Relaxed point defects in MgIn2O4 (P4122)

Each is one defect in a periodic cell, named by the atoms that it adds and removes. Nearby atoms may have rearranged, and its site needn't be the most stable one. Unless it was free, the lattice is the bulk crystal's, which may come from another functional.

O in place of one In atom (In31Mg16O65, charge -1), loosely relaxed in r2SCAN:
112
Lattice="-12.5553 0 0 0 -12.5553 0 -6.2777 -6.2777 8.8833" pbc="T T T"
In -3.09 -11.038 0.022
O -7.741 -9.54 0.001
O -7.812 -3.303 0.036
O -1.543 -3.311 0.029
O -7.716 -12.467 0.086
In -9.385 -11.072 0.075
O -1.443 -9.593 0.118
O -7.789 -6.176 0.113
O -1.545 -6.21 0.118
O -1.464 -12.451 0.199
In -4.703 -7.838 1.139
In -11.03 -1.529 1.129
In -4.746 -1.549 1.056
In -10.96 -7.877 1.156
O -9.075 -11.033 2.108
O -6.248 -11.007 2.057
O -12.655 -4.781 2.073
O -3.01 -4.799 2.148
O -6.365 -4.742 2.074
O -9.251 -14.084 2.211
Mg -7.716 -12.509 2.183
O -2.905 -11.041 2.206
In -7.771 -9.435 2.23
O -9.212 -7.754 2.249
Mg -14.044 -6.318 2.208
Mg -7.756 -6.277 2.207
O -9.258 -4.725 2.159
In -14.094 -3.204 2.208
In -7.772 -3.126 2.204
O -12.706 -14.17 2.33
O -6.354 -14.082 2.345
O -3.033 -14.145 2.261
Mg -14.101 -12.655 2.256
In -13.947 -9.468 2.308
O -2.952 -7.86 2.276
O -12.541 -11.283 2.352
O -12.636 -7.809 2.36
O -6.35 -7.797 2.358
In -10.999 -4.662 3.303
In -4.732 -4.738 3.325
In -4.674 -11.007 3.352
O -11.664 -11.254 3.642
In -9.447 -13.934 4.334
O -14.168 -12.709 4.323
O -11.297 -12.568 4.255
O -7.792 -12.634 4.295
O -14.078 -6.362 4.309
O -7.782 -6.343 4.299
O -14.141 -15.594 4.393
O -7.854 -15.505 4.375
O -11.033 -15.434 4.442
Mg -12.666 -14.106 4.41
Mg -6.308 -14.05 4.445
In -3.203 -14.099 4.445
O -14.073 -9.258 4.433
O -7.752 -9.211 4.415
In -15.675 -7.785 4.447
In -9.418 -7.753 4.438
Mg -6.269 -7.762 4.447
O -4.793 -15.575 4.504
O -4.725 -9.263 4.492
Mg -12.507 -7.723 4.467
O -4.777 -12.663 4.582
O -11.009 -9.057 4.557
O -4.733 -6.372 4.577
O -11.003 -6.243 4.595
In -14.062 -11.031 5.521
In -7.87 -10.961 5.502
In -7.821 -4.695 5.52
In -14.105 -4.754 5.597
O -6.207 -14.11 6.534
O -12.458 -14.039 6.471
O -9.587 -13.998 6.526
O -6.168 -7.797 6.544
In -11.031 -15.652 6.626
O -15.864 -14.106 6.622
In -11.057 -9.386 6.589
O -15.85 -7.822 6.614
O -12.462 -7.728 6.567
O -15.839 -17.312 6.748
O -9.521 -17.226 6.728
In -4.78 -15.713 6.694
Mg -4.803 -12.568 6.665
Mg -11.099 -12.523 6.694
O -9.596 -11.052 6.676
O -15.838 -11.039 6.687
In -4.786 -9.431 6.663
O -9.529 -7.738 6.664
Mg -4.761 -6.288 6.667
Mg -11.03 -6.242 6.67
O -12.42 -17.255 6.78
O -6.189 -17.324 6.787
O -12.463 -11.031 6.805
O -6.21 -11.041 6.78
In -14.101 -14.097 7.753
In -7.855 -14.136 7.769
In -14.114 -7.839 7.769
In -7.808 -7.814 7.793
O -17.296 -6.206 8.729
O -10.975 -18.702 8.75
O -10.943 -15.804 8.8
O -17.312 -12.497 8.757
O -11.038 -12.478 8.756
In -9.427 -11.067 8.843
O -17.31 -9.574 8.845
O -11.024 -9.569 8.792
Mg -18.77 -17.378 8.865
Mg -12.515 -17.305 8.866
O -17.316 -15.875 8.857
In -15.7 -11.076 8.867
Mg -6.281 -11.087 8.871
Mg -12.557 -11.049 8.87

O in place of one In atom (In31Mg16O65, charge -3), loosely relaxed in r2SCAN:
112
Lattice="-12.5553 0 0 0 -12.5553 0 -6.2777 -6.2777 8.8833" pbc="T T T"
In -3.233 -11.008 0.025
O -7.756 -9.509 0.007
O -1.61 -9.544 0.044
In -9.404 -4.755 0.004
Mg -6.254 -4.74 0.021
In -3.095 -4.723 0.017
O -1.473 -3.237 0.047
O -7.775 -6.133 0.135
O -1.493 -6.144 0.132
O -7.779 -3.281 0.063
O -1.715 -12.391 0.208
O -7.684 -12.635 0.293
In -10.815 -1.402 1.031
In -11.018 -7.857 1.067
In -4.766 -7.79 1.116
In -4.709 -1.5 1.127
O -12.664 -11.019 2.104
O -6.399 -11.03 2.075
In -7.934 -9.468 2.095
O -12.604 -4.734 2.09
O -6.326 -4.728 2.115
Mg -14.039 -12.531 2.226
O -3.013 -10.981 2.206
In -14.045 -9.398 2.195
O -2.983 -7.774 2.211
Mg -7.773 -6.264 2.214
Mg -14.019 -6.24 2.216
O -9.233 -4.719 2.186
O -2.942 -4.687 2.193
In -13.964 -3.076 2.213
O -2.967 -14.068 2.289
Mg -7.808 -12.52 2.323
O -9.312 -7.761 2.265
O -6.445 -7.827 2.288
In -7.727 -3.115 2.253
O -9.226 -14.125 2.379
O -6.327 -14.058 2.415
O -12.554 -14.036 2.352
O -9.216 -11.088 2.448
O -12.652 -7.777 2.352
In -11.009 -10.971 3.336
In -4.775 -11.023 3.308
In -10.967 -4.69 3.342
In -4.675 -4.677 3.403
O -14.065 -12.623 4.311
O -7.832 -9.247 4.321
Mg -6.302 -7.814 4.329
O -14.065 -6.363 4.281
O -7.823 -6.336 4.276
O -14.034 -15.502 4.39
O -7.806 -15.528 4.433
Mg -12.523 -14.006 4.432
O -7.746 -12.665 4.419
O -4.742 -9.286 4.416
O -14.069 -9.246 4.372
In -3.152 -7.763 4.37
Mg -12.55 -7.744 4.435
O -4.808 -6.436 4.438
O -11.013 -15.52 4.517
O -4.747 -15.483 4.503
Mg -6.248 -14.056 4.502
In -15.676 -14.048 4.465
In -9.404 -14.016 4.497
O -11.038 -9.219 4.52
In -9.398 -7.756 4.465
O -11.028 -12.611 4.625
O -4.728 -12.632 4.593
O -11.022 -6.339 4.59
In -14.086 -10.973 5.542
In -7.829 -10.927 5.526
In -14.139 -4.71 5.551
In -7.865 -4.721 5.559
O -6.233 -7.904 6.314
O -15.996 -4.804 6.31
O -12.455 -14.015 6.536
O -15.866 -7.885 6.474
O -12.476 -7.769 6.537
O -15.821 -14.061 6.628
O -6.138 -14.094 6.563
In -4.793 -9.427 6.615
Mg -4.788 -6.292 6.625
O -9.617 -17.265 6.709
In -11.098 -15.661 6.675
O -9.568 -14.06 6.662
Mg -4.769 -12.564 6.673
Mg -11.053 -12.504 6.683
O -15.821 -11.021 6.698
O -9.552 -10.982 6.723
In -11.013 -9.346 6.691
O -9.487 -7.762 6.663
Mg -11.067 -6.248 6.68
O -12.49 -17.294 6.787
O -6.231 -17.305 6.759
In -17.25 -15.754 6.769
O -12.447 -10.963 6.806
O -6.182 -11.041 6.786
In -14.186 -7.892 7.699
In -14.097 -14.092 7.805
In -7.79 -14.09 7.779
In -7.558 -7.677 7.855
O -18.046 -6.606 8.499
O -11.131 -18.699 8.761
O -17.506 -15.809 8.847
O -11.07 -15.803 8.837
O -17.288 -12.438 8.751
O -11.008 -12.406 8.764
O -17.243 -9.553 8.817
O -15.447 -6.483 8.793
Mg -6.286 -17.352 8.869
Mg -12.695 -17.284 8.865
Mg -18.79 -11.021 8.88
O -11.002 -9.528 8.86

O in place of one In atom (In31Mg16O65, charge +2, atomic moments summing to 0.8 μB), loosely relaxed in r2SCAN:
112
Lattice="-12.5553 0 0 0 -12.5553 0 -6.2777 -6.2777 8.8833" pbc="T T T"
In -3.111 -11.058 0.007
O -7.782 -9.559 0.031
Mg -6.287 -4.784 0.009
O -7.81 -3.304 0.035
O -1.541 -3.301 0.036
O -7.773 -12.463 0.123
O -1.459 -9.596 0.102
O -7.793 -6.192 0.122
O -1.537 -6.21 0.134
O -1.464 -12.441 0.194
In -10.972 -7.864 1.125
In -4.706 -7.824 1.13
In -11.01 -1.558 1.11
In -4.735 -1.558 1.102
O -9.075 -11.041 2.089
O -6.33 -11.02 2.082
O -12.645 -4.772 2.089
O -6.366 -4.749 2.077
Mg -14.123 -12.67 2.25
Mg -7.708 -12.589 2.213
O -2.893 -11.031 2.199
In -7.713 -9.364 2.216
Mg -14.046 -6.28 2.218
Mg -7.755 -6.262 2.208
O -2.991 -4.771 2.17
O -9.256 -4.737 2.173
In -14.074 -3.184 2.21
In -7.762 -3.145 2.198
O -12.678 -14.128 2.339
O -9.264 -14.077 2.264
O -3.01 -14.12 2.267
In -14.071 -9.368 2.252
O -9.233 -7.797 2.27
O -2.979 -7.802 2.281
O -6.363 -14.085 2.355
O -12.636 -7.832 2.357
O -6.339 -7.769 2.366
O -12.428 -11.271 2.492
O -11.33 -11.328 3.326
In -10.992 -4.689 3.309
In -4.73 -4.733 3.329
In -4.686 -10.995 3.351
O -11.273 -12.422 4.157
O -14.126 -12.681 4.32
O -7.83 -12.637 4.303
O -14.083 -6.363 4.304
O -7.767 -6.34 4.294
O -14.117 -15.567 4.392
O -7.798 -15.537 4.379
Mg -12.669 -14.126 4.409
In -9.365 -14.074 4.408
In -3.182 -14.076 4.449
Mg -6.278 -14.048 4.44
O -14.075 -9.265 4.397
O -7.795 -9.233 4.389
Mg -12.587 -7.709 4.446
In -9.363 -7.714 4.444
O -4.769 -15.55 4.488
O -11.029 -15.449 4.46
O -4.735 -9.258 4.485
In -15.698 -7.763 4.462
Mg -6.259 -7.756 4.452
O -4.77 -12.647 4.57
O -11.039 -9.076 4.57
O -4.747 -6.366 4.582
O -11.017 -6.331 4.58
In -7.864 -10.972 5.533
In -7.819 -4.707 5.533
In -14.11 -11.013 5.55
In -14.112 -4.735 5.558
O -6.207 -14.095 6.523
O -12.438 -14.02 6.464
O -12.46 -7.775 6.536
O -6.189 -7.794 6.536
O -15.855 -14.099 6.622
O -9.594 -14.016 6.557
O -15.858 -7.813 6.624
O -9.556 -7.784 6.629
O -9.546 -17.257 6.713
In -11.056 -15.669 6.652
In -4.786 -15.69 6.661
Mg -4.804 -12.557 6.666
O -15.858 -11.033 6.7
O -9.61 -11.037 6.687
In -11.064 -9.401 6.706
In -4.801 -9.43 6.666
Mg -11.049 -6.258 6.668
Mg -4.781 -6.289 6.652
O -15.855 -4.752 6.697
O -12.448 -17.281 6.788
O -6.178 -17.316 6.767
Mg -11.074 -12.535 6.79
O -12.456 -11.036 6.786
O -6.215 -11.04 6.788
In -14.101 -14.093 7.744
In -7.833 -14.115 7.771
In -14.125 -7.849 7.77
In -7.811 -7.824 7.798
O -17.311 -18.737 8.758
O -11.002 -18.727 8.756
Mg -6.253 -17.353 8.758
In -15.676 -17.344 8.836
O -10.978 -15.826 8.829
O -17.316 -12.493 8.754
O -11.035 -12.459 8.779
O -17.308 -9.581 8.842
O -11.027 -9.579 8.845
Mg -12.534 -17.329 8.876
O -17.311 -15.888 8.854
In -15.705 -11.08 8.875
In -9.409 -11.065 8.881
Mg -6.277 -11.084 8.877

O in place of one In atom (In31Mg16O65, charge -2, atomic moments summing to 0.9 μB), loosely relaxed in r2SCAN:
112
Lattice="-12.5553 0 0 0 -12.5553 0 -6.2777 -6.2777 8.8833" pbc="T T T"
Mg -12.521 -11.072 0.027
In -3.177 -11.031 0.015
O -7.621 -9.454 0.044
In -9.427 -4.788 0.003
Mg -6.263 -4.762 0.006
O -1.505 -3.258 0.046
O -7.62 -12.583 0.131
O -1.59 -9.559 0.064
O -1.517 -6.174 0.132
O -7.789 -6.139 0.129
O -7.806 -3.285 0.053
O -1.647 -12.432 0.196
In -11.025 -7.845 1.094
In -4.764 -7.808 1.112
In -10.983 -1.532 1.109
In -4.72 -1.511 1.111
O -12.669 -11.035 2.13
O -6.374 -11.024 2.071
In -7.894 -9.429 2.112
O -12.636 -4.745 2.09
O -6.348 -4.719 2.092
Mg -14.057 -12.546 2.237
O -2.997 -11.003 2.206
In -14.048 -9.404 2.214
O -2.995 -7.787 2.241
Mg -14.044 -6.263 2.223
Mg -7.769 -6.26 2.215
O -9.252 -4.709 2.18
O -2.979 -4.725 2.178
In -14.037 -3.121 2.229
In -7.757 -3.11 2.231
O -9.247 -14.064 2.266
O -2.997 -14.084 2.286
Mg -7.792 -12.478 2.32
O -6.406 -7.792 2.336
O -9.297 -7.748 2.263
O -12.639 -14.081 2.386
O -6.372 -14.042 2.357
O -9.178 -11.049 2.443
O -12.662 -7.777 2.37
In -10.988 -10.971 3.316
In -4.75 -11.007 3.324
In -10.992 -4.708 3.334
In -4.71 -4.696 3.375
O -14.092 -12.645 4.318
O -14.074 -6.36 4.306
O -7.816 -6.324 4.285
O -14.074 -15.528 4.404
O -7.823 -15.519 4.396
Mg -12.554 -14.025 4.44
O -7.76 -12.668 4.377
O -14.085 -9.241 4.404
O -7.814 -9.226 4.353
Mg -6.297 -7.784 4.378
In -3.16 -7.753 4.4
Mg -12.547 -7.744 4.427
O -11.011 -15.517 4.48
O -4.757 -15.518 4.508
In -15.703 -14.063 4.466
Mg -6.262 -14.063 4.484
In -9.417 -14.01 4.452
O -4.743 -9.272 4.455
O -11.032 -9.222 4.499
In -9.398 -7.75 4.455
O -4.791 -6.396 4.517
O -11.044 -12.623 4.588
O -4.75 -12.641 4.586
O -11.025 -6.343 4.585
In -14.106 -10.996 5.536
In -7.838 -10.947 5.505
In -14.139 -4.714 5.582
In -7.841 -4.7 5.555
O -6.22 -7.859 6.391
O -6.161 -14.099 6.537
O -12.453 -14.034 6.513
O -15.866 -7.868 6.548
O -12.444 -7.774 6.515
O -15.942 -4.806 6.495
O -15.836 -14.063 6.633
O -9.558 -14.063 6.627
In -4.813 -9.428 6.638
O -9.516 -7.772 6.648
O -9.593 -17.273 6.699
In -11.067 -15.66 6.654
Mg -4.797 -12.57 6.669
Mg -11.059 -12.524 6.659
O -15.84 -11.014 6.702
O -9.56 -11.004 6.704
In -11.009 -9.376 6.664
Mg -4.794 -6.278 6.674
Mg -11.052 -6.246 6.672
O -12.465 -17.289 6.793
O -6.223 -17.313 6.79
In -17.261 -15.746 6.786
O -12.461 -10.977 6.798
O -6.205 -11.041 6.784
In -14.134 -7.982 7.629
In -14.096 -14.088 7.78
In -7.793 -14.121 7.777
In -7.675 -7.733 7.816
O -17.828 -6.504 8.604
O -15.249 -18.617 8.68
O -17.319 -12.45 8.748
O -11.026 -12.431 8.745
O -11.095 -18.699 8.755
O -10.991 -15.806 8.823
O -17.284 -9.592 8.831
O -11.017 -9.54 8.84
Mg -12.567 -17.201 8.879
O -17.519 -15.781 8.856
Mg -18.827 -11.052 8.88
In -9.396 -11.034 8.881

Mg in place of one O atom (In32Mg17O63, charge +2), loosely relaxed in r2SCAN:
112
Lattice="-12.5553 0 0 0 -12.5553 0 -6.2777 -6.2777 8.8833" pbc="T T T"
Mg -12.555 -11.094 0.017
In -3.127 -11.063 0.022
In -9.411 -4.795 0.002
O -1.511 -3.266 0.034
O -7.76 -9.613 0.082
O -1.517 -9.581 0.051
O -4.784 -9.547 0.073
O -7.748 -6.202 0.147
O -1.578 -6.169 0.132
O -7.806 -3.268 0.078
O -1.538 -12.476 0.155
O -7.764 -12.449 0.177
In -4.764 -7.582 0.834
In -10.979 -7.833 1.117
In -11.066 -1.607 1.086
In -4.705 -1.543 1.068
Mg -8.044 -12.723 2.149
O -12.645 -11.052 2.098
O -6.334 -4.767 2.062
O -12.647 -4.727 2.077
O -2.999 -4.748 2.129
Mg -14.096 -12.54 2.244
O -9.218 -11.056 2.188
O -3.07 -10.919 2.181
In -13.99 -9.418 2.209
In -7.772 -9.433 2.227
O -3.151 -7.909 2.235
O -9.198 -7.823 2.241
Mg -7.756 -6.27 2.212
Mg -14.05 -6.244 2.19
O -9.246 -4.771 2.174
In -7.76 -3.18 2.24
In -14.061 -3.125 2.216
O -3.018 -14.084 2.276
O -6.148 -8.013 2.341
O -12.663 -7.767 2.314
O -9.328 -1.64 2.284
O -12.671 -14.073 2.357
O -6.36 -13.968 2.377
Mg -4.372 -9.475 2.592
In -5.613 -11.707 3.218
In -11.006 -10.99 3.332
In -11 -4.689 3.312
In -4.698 -4.741 3.334
O -14.094 -12.655 4.311
O -7.744 -12.621 4.254
O -7.748 -6.377 4.275
O -14.081 -6.329 4.256
O -7.822 -15.567 4.403
O -14.092 -15.525 4.388
Mg -12.561 -14.04 4.431
O -7.786 -9.26 4.369
O -14.073 -9.206 4.367
O -11.013 -9.218 4.424
Mg -12.544 -7.72 4.401
In -9.396 -7.746 4.427
O -4.749 -15.592 4.512
O -11.031 -15.529 4.495
In -15.7 -14.063 4.461
In -9.425 -14.075 4.468
O -11.005 -12.647 4.548
O -4.69 -9.243 4.483
Mg -6.237 -7.776 4.475
In -15.648 -7.714 4.527
O -11.004 -6.345 4.541
Mg -6.298 -14.208 4.552
O -4.737 -6.361 4.599
O -4.808 -12.791 4.674
In -14.194 -10.971 5.483
In -14.119 -4.7 5.52
In -7.849 -10.975 5.574
In -7.823 -4.761 5.572
O -6.177 -7.826 6.536
O -12.48 -7.734 6.499
O -15.853 -14.137 6.65
O -12.449 -14.062 6.56
O -9.579 -14.056 6.642
O -6.203 -14.141 6.584
Mg -11.106 -12.472 6.576
O -9.599 -10.963 6.65
In -4.779 -9.464 6.627
In -11.1 -9.367 6.6
O -9.569 -7.776 6.596
Mg -11.047 -6.25 6.623
O -12.452 -17.28 6.735
O -9.569 -17.274 6.73
In -11.048 -15.672 6.657
In -4.779 -15.737 6.693
Mg -4.799 -12.599 6.701
O -15.857 -11.064 6.727
O -12.522 -10.956 6.714
O -15.842 -7.819 6.666
Mg -4.786 -6.306 6.693
O -15.824 -4.776 6.724
O -6.187 -17.348 6.822
O -6.206 -11.068 6.795
In -14.12 -14.116 7.772
In -7.837 -14.113 7.811
In -14.094 -7.83 7.776
In -7.829 -7.812 7.759
O -11.056 -12.265 8.59
Mg -12.584 -17.342 8.711
O -11.07 -18.692 8.753
O -17.309 -12.475 8.766
Mg -12.589 -10.974 8.813
In -9.396 -10.957 8.823
O -17.299 -9.603 8.815
O -11.045 -9.509 8.78
O -17.294 -6.204 8.778
In -15.7 -17.348 8.879
O -17.283 -15.873 8.876
Mg -18.829 -11.065 8.882

Mg in place of one O atom (In32Mg17O63, charge +4), loosely relaxed in r2SCAN:
112
Lattice="-12.5553 0 0 0 -12.5553 0 -6.2777 -6.2777 8.8833" pbc="T T T"
Mg -0.038 -11.101 0.012
O -1.585 -9.595 0.048
Mg -6.231 -4.663 0.004
O -7.809 -3.312 0.009
O -1.439 -3.238 0.048
O -7.81 -9.635 0.071
O -4.855 -9.579 0.145
O -7.741 -6.209 0.104
O -1.535 -6.182 0.135
O -1.584 -12.466 0.178
O -7.784 -12.447 0.184
In -4.814 -7.56 0.796
In -11.072 -7.827 1.073
In -11.065 -1.616 1.107
In -4.724 -1.478 1.16
O -6.36 -4.806 2.047
O -12.692 -11.047 2.115
O -12.634 -4.735 2.075
O -9.269 -4.745 2.135
Mg -7.975 -12.731 2.199
Mg -14.046 -12.597 2.209
O -9.225 -11.06 2.166
O -3.201 -10.899 2.217
In -14.045 -9.406 2.175
In -7.983 -9.329 2.159
O -3.229 -7.96 2.228
O -9.307 -7.731 2.217
Mg -14.041 -6.234 2.194
Mg -7.829 -6.218 2.194
O -2.975 -4.748 2.16
In -7.784 -3.172 2.214
In -14.037 -3.134 2.225
O -6.429 -14.058 2.328
O -2.989 -14.077 2.322
O -6.19 -8.143 2.299
O -12.703 -7.792 2.338
O -9.343 -1.614 2.266
O -12.666 -14.062 2.403
Mg -4.614 -9.484 2.401
In -11.012 -10.984 3.324
In -4.725 -4.772 3.301
In -10.994 -4.683 3.313
O -7.839 -12.646 4.245
O -7.781 -6.376 4.238
O -14.314 -12.487 4.335
In -3.641 -11.233 4.253
O -7.812 -9.268 4.282
O -14.099 -6.383 4.258
O -7.856 -15.556 4.378
O -14.072 -15.528 4.414
In -9.452 -14.064 4.449
Mg -6.336 -14.091 4.432
O -14.229 -9.367 4.354
O -4.698 -9.395 4.4
Mg -6.313 -7.787 4.437
Mg -12.54 -7.728 4.41
In -9.43 -7.721 4.421
O -4.827 -15.641 4.497
O -11.051 -15.517 4.488
In -3.203 -14.243 4.476
Mg -12.56 -14.056 4.456
O -11.034 -9.229 4.46
In -15.689 -7.735 4.471
O -4.785 -6.428 4.544
O -11.034 -6.337 4.544
O -4.797 -12.817 4.641
O -11.078 -12.62 4.572
In -7.762 -11 5.489
In -14.159 -4.742 5.505
In -7.864 -4.736 5.531
In -13.823 -10.93 5.688
O -6.259 -14.153 6.538
O -15.802 -11.033 6.521
O -12.486 -7.785 6.493
O -6.208 -7.843 6.478
In -11.087 -15.669 6.637
O -15.899 -14.181 6.648
O -12.472 -14.022 6.567
Mg -10.974 -12.474 6.608
O -15.857 -7.829 6.62
O -9.536 -7.699 6.587
Mg -4.828 -6.309 6.649
Mg -11.075 -6.238 6.611
O -12.485 -17.278 6.702
O -9.612 -17.254 6.709
In -4.869 -15.768 6.677
O -9.625 -14.067 6.652
Mg -4.873 -12.683 6.709
O -9.481 -10.93 6.661
In -4.805 -9.406 6.697
In -10.957 -9.307 6.674
O -15.877 -4.794 6.694
O -6.144 -11.059 6.765
O -6.251 -4.83 6.813
O -12.282 -10.946 6.865
In -14.161 -14.145 7.754
In -7.877 -14.115 7.788
In -14.105 -7.828 7.778
In -7.818 -7.792 7.767
Mg -12.643 -17.356 8.643
O -10.976 -12.23 8.622
O -17.29 -12.47 8.719
O -11.115 -18.675 8.764
In -15.675 -11.089 8.847
In -9.325 -10.931 8.838
O -17.267 -9.615 8.818
O -10.956 -9.457 8.845
O -17.356 -6.239 8.751
In -15.753 -17.399 8.854
In -9.449 -17.354 8.858
O -17.331 -15.892 8.871
Mg -18.808 -11.068 8.878

Mg in place of one O atom (In32Mg17O63, charge +3, atomic moments summing to 0.6 μB), loosely relaxed in r2SCAN:
112
Lattice="-12.5553 0 0 0 -12.5553 0 -6.2777 -6.2777 8.8833" pbc="T T T"
O -4.796 -12.406 0.031
Mg -12.567 -11.068 0.045
In -9.424 -11.074 0.018
O -11.013 -9.588 0.027
Mg -12.559 -4.783 0.021
In -9.41 -4.789 0.012
O -7.758 -9.604 0.098
O -1.543 -9.554 0.084
O -7.773 -3.28 0.075
O -1.58 -3.241 0.06
O -7.745 -12.427 0.202
O -1.574 -12.448 0.183
O -7.753 -6.211 0.166
O -1.572 -6.2 0.151
In -4.72 -7.671 0.811
In -4.715 -1.747 0.887
In -11.002 -7.81 1.121
In -11.054 -1.597 1.113
O -12.692 -11.019 2.125
O -6.331 -4.76 2.061
O -12.684 -4.715 2.083
O -3.034 -4.706 2.106
Mg -7.961 -12.687 2.2
Mg -14.054 -12.543 2.243
O -9.188 -11.037 2.207
O -3.191 -10.881 2.198
In -14.008 -9.364 2.232
In -7.844 -9.359 2.22
Mg -14.073 -6.225 2.212
Mg -7.784 -6.222 2.226
O -9.251 -4.743 2.179
In -7.753 -3.165 2.231
In -14.1 -3.118 2.212
O -12.713 -14.076 2.339
O -6.264 -13.957 2.31
O -3.193 -13.911 2.297
O -6.092 -8.132 2.349
O -3.17 -7.928 2.277
O -9.221 -7.763 2.25
O -12.672 -7.736 2.333
O -9.287 -1.607 2.256
In -4.858 -12.137 2.735
Mg -4.467 -9.414 2.77
In -11.006 -10.994 3.315
In -11.023 -4.702 3.288
In -4.712 -4.726 3.351
O -7.773 -12.674 4.243
O -14.134 -12.654 4.293
O -7.739 -6.377 4.275
O -14.091 -6.318 4.273
O -7.795 -15.553 4.383
O -14.111 -15.532 4.369
In -9.425 -14.07 4.442
Mg -12.574 -14.042 4.412
O -14.091 -9.199 4.384
O -11.012 -9.21 4.387
O -7.775 -9.249 4.351
Mg -12.548 -7.71 4.41
In -9.394 -7.733 4.442
O -4.756 -15.572 4.536
O -11.036 -15.528 4.454
O -11.034 -12.663 4.508
Mg -6.242 -7.76 4.529
O -11.01 -6.346 4.537
In -15.684 -14.103 4.557
Mg -6.304 -14.128 4.552
O -4.684 -9.16 4.607
In -15.65 -7.683 4.601
O -4.746 -6.327 4.632
O -4.776 -12.753 4.66
In -14.209 -10.973 5.489
In -7.769 -11.012 5.493
In -14.141 -4.693 5.534
In -7.808 -4.74 5.551
O -12.475 -14.094 6.518
Mg -11.099 -12.517 6.547
In -11.092 -9.438 6.524
O -12.457 -7.764 6.531
In -11.058 -15.696 6.601
O -9.586 -14.088 6.618
O -6.194 -14.103 6.584
O -9.559 -11.009 6.585
O -9.596 -7.788 6.621
O -6.192 -7.786 6.583
Mg -11.052 -6.266 6.6
In -4.801 -15.718 6.722
O -15.861 -14.124 6.703
Mg -4.805 -12.554 6.708
O -15.858 -11.043 6.748
O -12.52 -11.015 6.685
In -4.791 -9.434 6.691
O -15.845 -7.773 6.735
Mg -4.804 -6.274 6.731
O -12.455 -4.762 6.719
O -9.571 -4.752 6.698
O -15.834 -17.301 6.751
O -6.218 -11.042 6.832
O -6.214 -17.317 6.855
In -14.102 -14.112 7.784
In -7.845 -14.112 7.782
In -14.084 -7.82 7.808
In -7.847 -7.792 7.776
O -11.049 -12.345 8.572
Mg -12.599 -17.322 8.682
O -11.048 -9.662 8.675
O -17.319 -18.732 8.825
O -11.069 -15.859 8.843
O -17.315 -12.452 8.78
Mg -12.591 -11.044 8.791
In -9.371 -11.035 8.759
In -9.4 -17.297 8.851
O -17.311 -9.596 8.856

Mg in place of one In atom (In31Mg17O64, charge -1), relaxed in r2SCAN:
112
Lattice="-12.5553 0 0 0 -12.5553 0 -6.2777 -6.2777 8.8833" pbc="T T T"
Mg -12.494 -11.069 0.016
O -7.854 -9.604 0.025
O -1.527 -9.574 0.046
Mg -12.551 -4.789 0
O -7.808 -3.29 0.038
O -1.532 -3.295 0.043
O -1.516 -12.465 0.134
O -7.86 -12.428 0.117
O -7.799 -6.193 0.126
O -1.523 -6.191 0.13
In -10.993 -7.874 1.085
In -4.731 -7.839 1.109
In -10.982 -1.507 1.079
In -4.727 -1.549 1.105
O -12.657 -11.032 2.099
O -9.278 -11.029 2.115
O -6.373 -11.032 2.077
O -12.644 -4.755 2.084
O -6.362 -4.755 2.086
Mg -14.041 -12.554 2.22
Mg -7.811 -12.539 2.172
O -2.99 -11.024 2.174
In -14.045 -9.417 2.219
In -7.818 -9.437 2.17
Mg -14.042 -6.277 2.222
Mg -7.768 -6.283 2.216
O -9.257 -4.748 2.176
O -2.982 -4.742 2.174
In -14.037 -3.135 2.223
In -7.771 -3.138 2.216
O -12.634 -14.079 2.345
O -9.263 -14.104 2.272
O -6.371 -14.075 2.349
O -2.985 -14.088 2.264
O -12.641 -7.799 2.348
O -9.269 -7.789 2.268
O -6.381 -7.816 2.344
O -2.987 -7.807 2.265
In -10.967 -10.997 3.287
In -4.741 -10.998 3.319
In -10.998 -4.718 3.328
In -4.719 -4.717 3.339
O -14.082 -12.642 4.305
O -7.803 -12.641 4.299
O -14.082 -6.355 4.31
O -7.8 -6.362 4.308
O -14.087 -15.542 4.398
O -7.807 -15.538 4.396
In -15.694 -14.047 4.446
Mg -12.554 -14.04 4.437
In -9.418 -14.043 4.434
Mg -6.277 -14.047 4.444
O -14.088 -9.258 4.392
O -7.814 -9.261 4.378
In -15.694 -7.766 4.445
Mg -12.558 -7.762 4.441
In -9.417 -7.77 4.434
Mg -6.28 -7.769 4.434
O -11.024 -15.535 4.483
O -4.74 -15.54 4.499
O -11.025 -9.264 4.48
O -4.75 -9.261 4.48
O -11.031 -12.634 4.568
O -4.757 -12.642 4.571
O -11.03 -6.365 4.574
O -4.753 -6.365 4.579
In -14.115 -10.997 5.55
In -7.837 -10.993 5.538
In -14.144 -4.72 5.593
In -7.815 -4.719 5.56
O -12.471 -14.075 6.529
O -6.176 -14.093 6.534
O -12.477 -7.801 6.531
O -6.186 -7.796 6.528
O -15.844 -14.068 6.611
O -9.571 -14.085 6.614
O -15.849 -7.828 6.606
O -9.572 -7.81 6.615
In -17.294 -15.715 6.708
In -11.068 -15.694 6.658
Mg -11.071 -12.554 6.656
Mg -4.788 -12.561 6.662
O -15.855 -11.026 6.704
O -9.574 -11.02 6.705
In -11.074 -9.413 6.655
In -4.786 -9.415 6.661
Mg -11.072 -6.275 6.659
Mg -4.746 -6.261 6.705
O -9.567 -4.745 6.704
O -15.835 -17.308 6.763
O -12.455 -17.31 6.78
O -6.183 -17.311 6.802
O -12.468 -11.033 6.794
O -6.194 -11.033 6.792
In -14.119 -14.152 7.792
In -7.827 -14.117 7.767
In -14.13 -7.784 7.797
In -7.83 -7.828 7.771
O -11.032 -12.467 8.747
O -11.04 -6.185 8.743
O -17.252 -18.704 8.759
O -11.029 -15.851 8.832
O -17.312 -12.469 8.751
O -17.302 -9.568 8.839
O -11.023 -9.571 8.835
Mg -15.695 -17.347 8.88
Mg -12.618 -17.346 8.863
In -9.416 -17.341 8.88
O -17.257 -15.882 8.854
In -15.694 -11.065 8.881
Mg -12.56 -11.067 8.878
In -9.417 -11.065 8.88
